Relaxed structures from a DFT study of Cu on Al's site in Al2O3 (R-3c)

They can include metastable forms and reference structures, such as a clean host or a free molecule. Learned potentials proposed many of the starting structures, and made any amorphous part.

A periodic cell (Al75CuO114, net moment 2 μB), relaxed in HSE06:
190
Lattice="4.7529 10.9763 -4.3267 7.1293 -9.6043 -4.3267 -11.8822 -1.372 -4.3267" pbc="T T T"
O -0.729 -1.484 -11.897
O 1.648 0.112 -11.9
O -0.921 1.373 -11.899
Al -0.001 0 -11.058
Al 0 -2.745 -10.576
Al -2.376 1.373 -10.576
Al 2.376 1.372 -10.581
O -1.649 -5.375 -9.733
O -3.833 -4.114 -9.733
O 0.92 -4.117 -9.734
O -1.648 -2.855 -9.734
O 3.103 -2.855 -9.736
O -4.023 -1.26 -9.735
O 0.727 -1.261 -9.737
O 5.48 -1.26 -9.735
O -1.455 0 -9.735
O 3.297 0 -9.738
O -4.023 1.261 -9.734
O 0.727 1.26 -9.738
O 5.481 1.26 -9.737
O -1.649 2.856 -9.736
O 3.103 2.856 -9.738
O -3.832 4.116 -9.734
O 0.921 4.117 -9.737
O -1.65 5.377 -9.734
Al -4.755 -5.485 -8.891
Al 0 -5.488 -8.892
Al -2.376 -1.372 -8.893
Al 2.375 -1.371 -8.899
Al 7.128 -1.371 -8.893
Al -4.752 2.744 -8.892
Al 0.001 2.744 -8.899
Al 4.752 2.743 -8.899
Al -2.377 6.86 -8.892
Al -4.753 -8.23 -8.412
Al -2.377 -4.116 -8.412
Al 2.375 -4.117 -8.414
Al -4.751 0.001 -8.411
Al -0.001 0 -8.415
Al 4.753 -0.001 -8.415
Al 9.505 0 -8.412
Al -2.377 4.117 -8.414
Al 2.376 4.117 -8.415
Al -4.756 8.232 -8.412
O -0.922 -9.605 -7.574
O -3.104 -8.344 -7.574
O -5.482 -6.748 -7.57
O -0.728 -6.75 -7.573
O -3.298 -5.487 -7.57
O 1.455 -5.489 -7.571
O -5.482 -4.228 -7.57
O -0.729 -4.229 -7.571
O 4.022 -4.226 -7.571
O -3.102 -2.633 -7.57
O 1.645 -2.635 -7.573
O 6.4 -2.631 -7.571
O -5.662 -1.377 -7.571
O -0.921 -1.372 -7.572
O 3.83 -1.375 -7.575
O 8.583 -1.369 -7.57
O -3.103 -0.111 -7.571
O 1.649 -0.114 -7.579
O 6.401 -0.111 -7.572
O -5.474 1.487 -7.569
O -0.73 1.486 -7.575
O 4.027 1.485 -7.579
O 8.779 1.484 -7.571
O -3.295 2.746 -7.571
O 1.452 2.745 -7.579
O 6.211 2.742 -7.573
O -5.481 4.005 -7.571
O -0.728 4.008 -7.573
O 4.027 4.005 -7.575
O 8.778 4.005 -7.571
O -7.857 5.6 -7.57
O -3.105 5.6 -7.571
O 1.648 5.599 -7.572
O -5.674 6.859 -7.569
O -0.923 6.861 -7.571
O -3.106 8.121 -7.573
Al -7.13 -6.86 -6.73
Al -2.377 -6.86 -6.732
Al 2.376 -6.86 -6.73
Al -4.749 -2.746 -6.729
Al -0.005 -2.746 -6.729
Al 4.752 -2.743 -6.729
Al 9.505 -2.739 -6.729
Al -7.124 1.382 -6.726
Al -2.376 1.372 -6.729
Al 2.376 1.372 -6.739
Al 7.133 1.37 -6.729
Al -4.754 5.488 -6.73
Al 0 5.493 -6.729
Al 4.752 5.488 -6.729
Al -2.377 9.604 -6.732
Al 2.368 -1.386 -6.259
Al 4.769 2.744 -6.259
Al -0.008 2.758 -6.259
Al 2.376 -9.604 -6.249
Al -4.754 -5.488 -6.249
Al 0 -5.489 -6.249
Al 4.75 -5.485 -6.249
Al -7.124 -1.373 -6.243
Al -2.376 -1.372 -6.248
Al 7.128 -1.372 -6.248
Al -9.509 2.749 -6.243
Al -4.75 2.745 -6.249
Al -2.378 6.861 -6.249
Al 2.376 6.86 -6.248
Al 7.128 6.857 -6.249
O 3.104 -8.121 -5.407
O 0.921 -6.861 -5.409
O 5.671 -6.859 -5.408
O -1.649 -5.6 -5.408
O 3.103 -5.6 -5.408
O 7.853 -5.595 -5.4
O -8.778 -4.007 -5.408
O -4.026 -4.005 -5.408
O 0.726 -4.007 -5.408
O 5.479 -4.003 -5.407
O -6.208 -2.745 -5.407
O -1.457 -2.746 -5.409
O 3.295 -2.746 -5.409
O -8.779 -1.485 -5.412
O -4.024 -1.485 -5.406
O 0.726 -1.488 -5.41
O 5.481 -1.483 -5.407
O -6.397 0.112 -5.4
O -1.649 0.111 -5.407
O 3.131 0.098 -5.446
O -8.584 1.372 -5.412
O -3.83 1.373 -5.407
O 0.895 1.355 -5.446
O 5.678 1.373 -5.41
O -6.4 2.634 -5.408
O -1.65 2.635 -5.409
O 3.102 2.663 -5.446
O -4.026 4.229 -5.408
O 0.724 4.231 -5.41
O 5.483 4.227 -5.409
O -1.458 5.49 -5.408
O 3.296 5.489 -5.407
O 5.48 6.747 -5.407
O 0.726 6.75 -5.409
O 3.102 8.343 -5.406
O 0.92 9.605 -5.408
Al 4.752 -8.232 -4.566
Al -2.377 -4.117 -4.566
Al 2.375 -4.118 -4.565
Al -9.506 0 -4.573
Al -4.75 0 -4.564
Al -0.001 -0.007 -4.56
Al 4.759 0.003 -4.56
Al -2.378 4.118 -4.565
Al 2.371 4.12 -4.56
Al 4.751 8.229 -4.564
Al 2.377 -6.861 -4.087
Al -4.753 -2.744 -4.086
Al -0.001 -2.747 -4.085
Al 4.752 -2.743 -4.086
Al -7.128 1.37 -4.085
Al -2.376 1.372 -4.086
Cu 2.376 1.372 -4.107
Al -0.003 5.49 -4.085
Al 4.752 5.487 -4.086
O 1.648 -5.38 -3.244
O -0.922 -4.118 -3.244
O 3.831 -4.117 -3.245
O -3.106 -2.858 -3.244
O 1.648 -2.863 -3.243
O -5.48 -1.261 -3.243
O -0.739 -1.268 -3.244
O 4.025 -1.26 -3.247
O 1.419 -0.053 -3.235
O -3.298 0.001 -3.244
O -5.48 1.261 -3.243
O -0.728 1.26 -3.247
O 4.088 1.256 -3.235
O -3.105 2.856 -3.245
O 1.621 2.913 -3.235
O -0.928 4.12 -3.243
O 3.831 4.116 -3.247
O 1.647 5.39 -3.244
Al -2.381 -1.374 -2.402
Al 2.381 -1.382 -2.399
Al -0.012 2.744 -2.399
Al -0.004 -0.004 -1.916
O 0.919 -1.377 -1.073
O -1.651 -0.112 -1.08
O 0.727 1.485 -1.085

A periodic cell (Al75CuO114, charge -1, net moment 1 μB), relaxed in HSE06:
190
Lattice="4.7529 10.9763 -4.3267 7.1293 -9.6043 -4.3267 -11.8822 -1.372 -4.3267" pbc="T T T"
O -0.728 -1.486 -11.903
O 1.653 0.107 -11.903
O -0.928 1.37 -11.9
Al 0 -0.003 -11.071
Al 0.006 -2.747 -10.579
Al -2.382 1.364 -10.577
Al 2.373 1.373 -10.583
O -1.65 -5.377 -9.734
O -3.832 -4.113 -9.733
O 0.918 -4.121 -9.726
O -1.647 -2.856 -9.736
O 3.106 -2.86 -9.729
O -4.029 -1.264 -9.726
O 0.728 -1.262 -9.736
O 5.469 -1.266 -9.733
O -1.456 -0.003 -9.735
O 3.294 0 -9.738
O -4.029 1.263 -9.725
O 0.727 1.26 -9.74
O 5.474 1.259 -9.736
O -1.649 2.851 -9.738
O 3.105 2.857 -9.735
O -3.828 4.115 -9.735
O 0.923 4.119 -9.735
O -1.637 5.369 -9.734
Al -4.754 -5.486 -8.896
Al -0.002 -5.49 -8.891
Al -2.377 -1.373 -8.892
Al 2.375 -1.374 -8.893
Al 7.116 -1.382 -8.893
Al -4.752 2.746 -8.892
Al 0.002 2.743 -8.897
Al 4.75 2.744 -8.895
Al -2.359 6.855 -8.895
Al -4.747 -8.233 -8.421
Al -2.376 -4.115 -8.413
Al 2.374 -4.117 -8.409
Al -4.752 0.001 -8.409
Al -0.001 -0.002 -8.42
Al 4.748 0 -8.413
Al 9.484 0.013 -8.412
Al -2.374 4.113 -8.414
Al 2.377 4.12 -8.414
Al -4.748 8.204 -8.421
O -0.92 -9.604 -7.572
O -3.099 -8.337 -7.557
O -5.479 -6.75 -7.573
O -0.728 -6.747 -7.572
O -3.295 -5.485 -7.568
O 1.453 -5.489 -7.568
O -5.477 -4.228 -7.57
O -0.728 -4.226 -7.57
O 4.022 -4.226 -7.571
O -3.102 -2.632 -7.571
O 1.648 -2.634 -7.572
O 6.398 -2.635 -7.571
O -5.668 -1.373 -7.571
O -0.922 -1.373 -7.577
O 3.83 -1.376 -7.577
O 8.579 -1.372 -7.567
O -3.104 -0.111 -7.573
O 1.649 -0.113 -7.582
O 6.389 -0.114 -7.563
O -5.481 1.484 -7.568
O -0.727 1.485 -7.583
O 4.023 1.49 -7.581
O -3.299 2.742 -7.577
O 1.458 2.748 -7.581
O 6.202 2.746 -7.569
O -5.479 4 -7.569
O -0.723 4.006 -7.578
O 4.025 4.009 -7.571
O 8.771 4.005 -7.571
O -7.857 5.595 -7.569
O -3.096 5.591 -7.563
O 1.65 5.602 -7.571
O -0.916 6.86 -7.571
O -3.1 8.115 -7.569
O 8.753 1.485 -7.536
O -5.665 6.84 -7.541
Al -7.127 -6.864 -6.731
Al -2.375 -6.859 -6.728
Al 2.373 -6.862 -6.728
Al -4.748 -2.742 -6.726
Al 0.001 -2.738 -6.725
Al 4.748 -2.744 -6.727
Al 9.506 -2.742 -6.73
Al -7.13 1.372 -6.729
Al -2.371 1.372 -6.732
Al 2.373 1.372 -6.737
Al 7.117 1.371 -6.72
Al -4.748 5.48 -6.721
Al 0.003 5.486 -6.728
Al 4.755 5.492 -6.727
Al -2.38 9.601 -6.731
Al -4.748 -5.489 -6.252
Al 4.756 -5.492 -6.253
Al -7.13 -1.376 -6.254
Al -4.752 2.741 -6.25
Al -0.001 2.74 -6.251
Al 4.752 2.746 -6.252
Al -2.38 6.857 -6.251
Al 2.375 -9.611 -6.246
Al -0.002 -5.483 -6.249
Al -2.368 -1.364 -6.243
Al 2.371 -1.365 -6.244
Al 7.129 -1.371 -6.249
Al -9.514 2.741 -6.249
Al 2.377 6.87 -6.248
Al 7.137 6.871 -6.245
O 3.077 -8.111 -5.403
O 0.911 -6.855 -5.406
O 5.665 -6.863 -5.411
O -1.65 -5.597 -5.407
O 3.102 -5.597 -5.41
O 7.854 -5.577 -5.412
O -8.726 -4.029 -5.411
O -4.022 -4.005 -5.407
O 0.728 -4.006 -5.408
O 5.478 -4.003 -5.408
O -6.197 -2.743 -5.407
O -1.458 -2.749 -5.415
O 3.297 -2.741 -5.409
O -8.769 -1.481 -5.412
O -4.021 -1.482 -5.408
O 0.721 -1.485 -5.417
O 5.484 -1.487 -5.407
O -6.4 0.111 -5.41
O -1.646 0.117 -5.418
O 3.135 0.121 -5.449
O -8.577 1.376 -5.407
O -3.837 1.372 -5.412
O 0.934 1.378 -5.435
O 5.675 1.374 -5.408
O -6.4 2.634 -5.407
O 3.11 2.641 -5.413
O -1.666 2.652 -5.444
O -4.028 4.227 -5.407
O 0.727 4.226 -5.41
O 5.481 4.223 -5.406
O -1.455 5.49 -5.408
O 3.296 5.489 -5.408
O 0.726 6.743 -5.406
O 5.484 6.731 -5.403
O 3.103 8.342 -5.403
O 0.87 9.575 -5.41
Al 4.732 -8.229 -4.566
Al -2.374 -4.11 -4.562
Al 2.376 -4.114 -4.564
Al -9.502 -0.006 -4.571
Al -4.753 0.001 -4.564
Al 4.755 -0.003 -4.569
Al -2.376 4.116 -4.568
Al 2.376 4.117 -4.565
Al 4.758 8.227 -4.568
Al 0.015 0.019 -4.505
Al 2.369 -6.857 -4.087
Al -4.746 -2.74 -4.082
Al 0.002 -2.734 -4.084
Al 4.752 -2.743 -4.082
Al -7.131 1.372 -4.088
Al -2.379 1.377 -4.1
Al 2.392 1.376 -4.105
Al -0.001 5.483 -4.083
Al 4.754 5.487 -4.086
O 1.543 -0.018 -3.354
O 3.838 -4.123 -3.25
O -0.746 -1.274 -3.263
O -3.311 0.004 -3.251
O -0.739 1.34 -3.345
O 4.041 1.266 -3.254
O -3.115 2.86 -3.251
O 1.659 2.861 -3.251
O 1.649 -5.379 -3.243
O -0.918 -4.117 -3.246
O -3.102 -2.851 -3.241
O 1.656 -2.865 -3.249
O -5.489 -1.261 -3.25
O 4.035 -1.261 -3.245
O -5.488 1.262 -3.244
O -0.924 4.121 -3.244
O 3.835 4.119 -3.243
O 1.65 5.381 -3.247
Al 2.353 -1.351 -2.41
Al -2.364 -1.348 -2.388
Al -0.001 2.712 -2.414
Cu -0.008 -0.007 -1.838
O 0.758 1.559 -1.054
O 1.023 -1.491 -1.045
O -1.819 -0.123 -1.038

A periodic cell (Al75CuO114, charge -2), relaxed in HSE06:
190
Lattice="4.7529 10.9763 -4.3267 7.1293 -9.6043 -4.3267 -11.8822 -1.372 -4.3267" pbc="T T T"
O 1.591 0.038 -12.019
O -0.725 -1.486 -11.895
O -0.943 1.372 -11.91
Al 0.079 0.04 -11.07
Al -0.004 -2.731 -10.581
Al -2.362 1.351 -10.569
Cu 2.376 1.372 -10.055
O -1.652 -5.382 -9.736
O -3.833 -4.116 -9.731
O 0.917 -4.117 -9.738
O -1.654 -2.869 -9.732
O 3.108 -2.889 -9.729
O -4.044 -1.271 -9.729
O 0.725 -1.27 -9.734
O 5.56 -1.302 -9.73
O 3.439 -0.202 -9.699
O -1.531 -0.049 -9.73
O 0.482 1.239 -9.699
O -4.029 1.257 -9.735
O 5.489 1.262 -9.734
O -1.679 2.869 -9.729
O 3.208 3.079 -9.699
O -3.842 4.12 -9.733
O 0.914 4.122 -9.734
O -1.648 5.38 -9.738
Al -4.75 -5.494 -8.892
Al -0.001 -5.489 -8.889
Al -2.398 -1.392 -8.893
Al 2.374 -1.385 -8.903
Al 7.157 -1.381 -8.893
Al -4.752 2.742 -8.893
Al 4.765 2.749 -8.903
Al -0.011 2.752 -8.903
Al -2.376 6.861 -8.889
Al -4.754 -8.233 -8.431
Al -2.379 -4.13 -8.403
Al 2.377 -4.121 -8.415
Al -4.761 0 -8.412
Al -0.045 0.01 -8.428
Al 4.766 -0.044 -8.428
Al 9.518 0.005 -8.403
Al -2.381 4.118 -8.415
Al 2.408 4.149 -8.428
Al -4.752 8.231 -8.431
O -0.829 -9.617 -7.692
O -3.14 -8.257 -7.692
O -5.495 -6.743 -7.582
O -0.717 -6.73 -7.584
O -3.3 -5.49 -7.569
O 1.46 -5.481 -7.57
O -5.483 -4.226 -7.57
O -0.725 -4.215 -7.578
O 4.027 -4.234 -7.569
O -3.111 -2.638 -7.568
O 1.649 -2.639 -7.571
O 6.414 -2.647 -7.555
O -5.677 -1.377 -7.578
O -0.932 -1.374 -7.565
O 8.592 -1.376 -7.568
O -3.123 -0.116 -7.555
O 1.641 -0.118 -7.58
O 6.409 -0.121 -7.565
O -5.483 1.489 -7.58
O 4.034 1.48 -7.58
O 8.765 1.48 -7.578
O -3.304 2.744 -7.569
O 6.213 2.747 -7.571
O 1.454 2.753 -7.58
O -5.479 4.007 -7.569
O -0.734 4.007 -7.571
O 8.77 4.005 -7.57
O -7.858 5.596 -7.57
O -3.101 5.592 -7.57
O 1.653 5.61 -7.565
O -5.672 6.845 -7.582
O -0.912 6.851 -7.578
O -3.094 8.102 -7.583
O 3.844 -1.398 -7.527
O -0.756 1.486 -7.527
O 4.041 4.028 -7.527
Al 2.376 1.372 -6.762
Al -7.13 -6.865 -6.728
Al -2.381 -6.949 -6.743
Al 2.372 -6.858 -6.728
Al 4.759 -2.755 -6.718
Al 9.509 -2.753 -6.723
Al -4.762 -2.743 -6.723
Al 0 -2.74 -6.73
Al -7.139 1.368 -6.73
Al -2.389 1.372 -6.718
Al 7.125 1.37 -6.73
Al -4.749 5.49 -6.728
Al 0.004 5.485 -6.73
Al 4.759 5.499 -6.718
Al -2.451 9.652 -6.743
Al 2.366 -9.614 -6.254
Al -4.74 -5.492 -6.254
Al 4.755 -5.492 -6.252
Al 2.385 -1.373 -6.258
Al -4.757 2.744 -6.252
Al -0.005 2.736 -6.258
Al 4.749 2.752 -6.258
Al 7.131 6.864 -6.252
Al -0.025 -5.49 -6.243
Al -7.145 -1.362 -6.239
Al -2.38 -1.366 -6.249
Al 7.125 -1.379 -6.249
Al -9.507 2.725 -6.239
Al -2.366 6.883 -6.243
Al 2.384 6.86 -6.249
O 7.83 -5.572 -5.459
O -6.364 0.121 -5.459
O 3.107 -8.124 -5.411
O 5.662 -6.859 -5.414
O 0.947 -6.841 -5.403
O 3.113 -5.594 -5.406
O -1.653 -5.51 -5.403
O -8.773 -4.016 -5.414
O -4.034 -3.994 -5.405
O 0.726 -4 -5.408
O 5.477 -4.006 -5.406
O 3.295 -2.751 -5.399
O -6.211 -2.739 -5.41
O -1.455 -2.723 -5.402
O -8.784 -1.496 -5.43
O -4.025 -1.483 -5.405
O 0.732 -1.481 -5.412
O 5.484 -1.49 -5.4
O -1.656 0.112 -5.4
O 3.105 0.112 -5.415
O -8.572 1.373 -5.43
O -3.831 1.375 -5.406
O 0.921 1.371 -5.415
O 5.669 1.374 -5.412
O -6.395 2.642 -5.414
O -1.654 2.638 -5.399
O 3.103 2.633 -5.415
O -4.024 4.217 -5.406
O 0.728 4.223 -5.412
O 5.488 4.229 -5.399
O -1.451 5.486 -5.408
O 3.301 5.494 -5.4
O 0.746 6.737 -5.402
O 5.483 6.746 -5.406
O 3.104 8.343 -5.405
O 0.935 9.606 -5.405
Al 4.753 -8.233 -4.562
Al -2.383 -4.088 -4.566
Al 2.374 -4.116 -4.567
Al -4.759 0 -4.565
Al -0.001 0.002 -4.566
Al 4.751 -0.002 -4.566
Al -2.375 4.118 -4.567
Al 2.379 4.115 -4.566
Al 4.756 8.237 -4.565
Al -9.506 0 -4.399
Al 2.38 -6.858 -4.089
Al -4.764 -2.736 -4.076
Al 0.003 -2.738 -4.085
Al 4.752 -2.747 -4.082
Al -7.129 1.373 -4.105
Al -2.378 1.374 -4.082
Al 2.376 1.372 -4.099
Al 0.004 5.482 -4.085
Al 4.756 5.488 -4.082
O 1.655 -2.857 -3.253
O -0.73 -1.256 -3.251
O 4.024 -1.264 -3.253
O 1.453 0 -3.261
O -5.469 1.27 -3.255
O -0.731 1.263 -3.253
O 4.025 1.258 -3.261
O 1.65 2.857 -3.261
O -0.925 4.111 -3.253
O 3.835 4.117 -3.253
O 1.654 5.376 -3.251
O 1.652 -5.372 -3.243
O -0.915 -4.098 -3.228
O 3.833 -4.119 -3.242
O -3.105 -2.848 -3.241
O -5.481 -1.258 -3.242
O -3.295 0.001 -3.244
O -3.107 2.856 -3.242
Al -2.371 -1.365 -2.396
Al 2.377 -1.362 -2.403
Al 0.008 2.738 -2.403
Al 0.017 0.008 -1.912
O 0.911 -1.41 -1.133
O -1.643 -0.112 -1.083
O 0.72 1.494 -1.104

A periodic cell (Al75CuO114, net moment 2 μB), relaxed in DD-r2SCAN (32.2% exact exchange):
190
Lattice="4.7188 10.8976 -4.2966 7.0782 -9.5354 -4.2966 -11.797 -1.3622 -4.2966" pbc="T T T"
O -0.725 -1.473 -11.814
O 1.635 0.11 -11.817
O -0.914 1.362 -11.816
Al -0.001 -0.001 -10.98
Al -0.001 -2.725 -10.503
Al -2.36 1.362 -10.503
Al 2.358 1.362 -10.507
O -1.637 -5.338 -9.666
O -3.806 -4.085 -9.665
O 0.912 -4.088 -9.666
O -1.637 -2.835 -9.667
O 3.08 -2.835 -9.668
O -3.995 -1.252 -9.668
O 0.721 -1.253 -9.669
O 5.44 -1.252 -9.667
O -1.446 0 -9.667
O 3.272 0 -9.67
O -3.995 1.252 -9.666
O 0.722 1.251 -9.67
O 5.441 1.251 -9.669
O -1.637 2.835 -9.668
O 3.081 2.834 -9.67
O -3.806 4.086 -9.667
O 0.913 4.087 -9.669
O -1.638 5.339 -9.666
Al -4.721 -5.447 -8.829
Al -0.001 -5.449 -8.83
Al -2.36 -1.363 -8.83
Al 2.358 -1.362 -8.835
Al 7.077 -1.362 -8.83
Al -4.718 2.724 -8.829
Al 0 2.724 -8.835
Al 4.717 2.723 -8.835
Al -2.361 6.81 -8.83
Al -4.719 -8.171 -8.354
Al -2.361 -4.087 -8.355
Al 2.358 -4.088 -8.356
Al -4.717 0 -8.353
Al -0.002 -0.001 -8.357
Al 4.718 -0.001 -8.357
Al 9.437 0 -8.355
Al -2.361 4.087 -8.356
Al 2.359 4.087 -8.357
Al -4.722 8.172 -8.354
O -0.915 -9.536 -7.521
O -3.083 -8.284 -7.52
O -5.444 -6.701 -7.517
O -0.724 -6.702 -7.52
O -3.274 -5.448 -7.518
O 1.445 -5.45 -7.518
O -5.443 -4.198 -7.518
O -0.724 -4.198 -7.519
O 3.992 -4.196 -7.518
O -3.081 -2.615 -7.518
O 1.633 -2.616 -7.52
O 6.353 -2.613 -7.518
O -5.623 -1.367 -7.518
O -0.914 -1.363 -7.519
O 3.803 -1.365 -7.522
O 8.522 -1.36 -7.518
O -3.081 -0.11 -7.518
O 1.636 -0.113 -7.525
O 6.354 -0.11 -7.519
O -5.437 1.475 -7.517
O -0.725 1.474 -7.521
O 3.997 1.473 -7.525
O 8.715 1.472 -7.518
O -3.272 2.725 -7.518
O 1.443 2.725 -7.525
O 6.166 2.722 -7.52
O -5.442 3.976 -7.519
O -0.724 3.979 -7.52
O 3.997 3.976 -7.522
O 8.714 3.976 -7.518
O -7.802 5.558 -7.518
O -3.084 5.559 -7.518
O 1.635 5.558 -7.519
O -5.633 6.809 -7.517
O -0.915 6.811 -7.519
O -3.084 8.063 -7.52
Al -7.079 -6.811 -6.682
Al -2.361 -6.811 -6.684
Al 2.359 -6.811 -6.682
Al -4.717 -2.727 -6.681
Al -0.005 -2.727 -6.682
Al 4.717 -2.724 -6.682
Al 9.437 -2.721 -6.681
Al -7.075 1.37 -6.679
Al -2.36 1.362 -6.682
Al 2.358 1.362 -6.694
Al 7.08 1.36 -6.682
Al -4.72 5.448 -6.682
Al 4.717 5.448 -6.682
Al -0.001 5.452 -6.682
Al -2.36 9.535 -6.684
Al 2.359 -9.535 -6.207
Al -0.001 -5.45 -6.207
Al -4.72 -5.449 -6.207
Al 4.716 -5.447 -6.206
Al -7.075 -1.363 -6.201
Al -2.36 -1.362 -6.206
Al 2.351 -1.374 -6.215
Al 7.077 -1.362 -6.206
Al -9.441 2.728 -6.201
Al -4.717 2.724 -6.206
Al -0.008 2.736 -6.215
Al 4.731 2.724 -6.215
Al -2.361 6.811 -6.207
Al 2.358 6.81 -6.206
Al 7.076 6.808 -6.206
O 3.082 -8.063 -5.37
O 0.913 -6.812 -5.371
O 5.629 -6.811 -5.37
O -1.638 -5.56 -5.371
O 3.081 -5.56 -5.37
O 7.797 -5.556 -5.364
O -8.715 -3.979 -5.37
O -3.997 -3.978 -5.37
O 0.721 -3.979 -5.37
O 5.439 -3.976 -5.369
O -6.165 -2.726 -5.369
O -1.447 -2.727 -5.371
O 3.27 -2.726 -5.371
O -8.716 -1.474 -5.373
O -3.995 -1.474 -5.368
O 0.72 -1.476 -5.372
O 5.441 -1.473 -5.369
O -6.352 0.11 -5.364
O -1.638 0.109 -5.369
O 3.104 0.098 -5.4
O 0.892 1.348 -5.4
O -8.524 1.362 -5.373
O -3.804 1.362 -5.369
O 5.635 1.362 -5.372
O -6.355 2.615 -5.37
O -1.638 2.616 -5.371
O 3.08 2.639 -5.4
O -3.997 4.197 -5.37
O 0.719 4.199 -5.372
O 5.443 4.196 -5.371
O -1.448 5.45 -5.37
O 3.272 5.449 -5.369
O 0.721 6.702 -5.371
O 5.44 6.699 -5.369
O 3.08 8.282 -5.368
O 0.912 9.535 -5.37
Al 4.718 -8.173 -4.533
Al -2.361 -4.087 -4.534
Al 2.357 -4.088 -4.533
Al -9.438 0 -4.54
Al -4.717 0 -4.532
Al -0.003 -0.007 -4.528
Al 4.724 0.001 -4.528
Al -2.361 4.087 -4.533
Al 2.353 4.091 -4.528
Al 4.716 8.17 -4.532
Al 2.359 -6.812 -4.059
Al -4.72 -2.725 -4.058
Al -0.002 -2.727 -4.057
Al 4.717 -2.724 -4.059
Al -7.078 1.36 -4.058
Al -2.36 1.362 -4.059
Cu 2.358 1.362 -4.084
Al 4.718 5.447 -4.058
Al -0.003 5.45 -4.057
O 1.636 -5.342 -3.221
O -0.915 -4.089 -3.222
O 3.804 -4.087 -3.222
O -3.085 -2.837 -3.221
O 1.635 -2.841 -3.22
O -5.442 -1.253 -3.221
O -0.733 -1.259 -3.222
O 3.995 -1.252 -3.223
O -3.274 0 -3.221
O 1.415 -0.044 -3.213
O 4.047 1.248 -3.213
O -5.442 1.252 -3.22
O -0.724 1.251 -3.223
O -3.084 2.834 -3.222
O 1.612 2.881 -3.213
O -0.92 4.09 -3.22
O 3.804 4.086 -3.223
O 1.634 5.349 -3.221
Al -2.364 -1.365 -2.385
Al 2.363 -1.37 -2.382
Al -0.01 2.724 -2.382
Al -0.003 -0.004 -1.905
O 0.911 -1.367 -1.067
O -1.639 -0.111 -1.072
O 0.721 1.473 -1.077
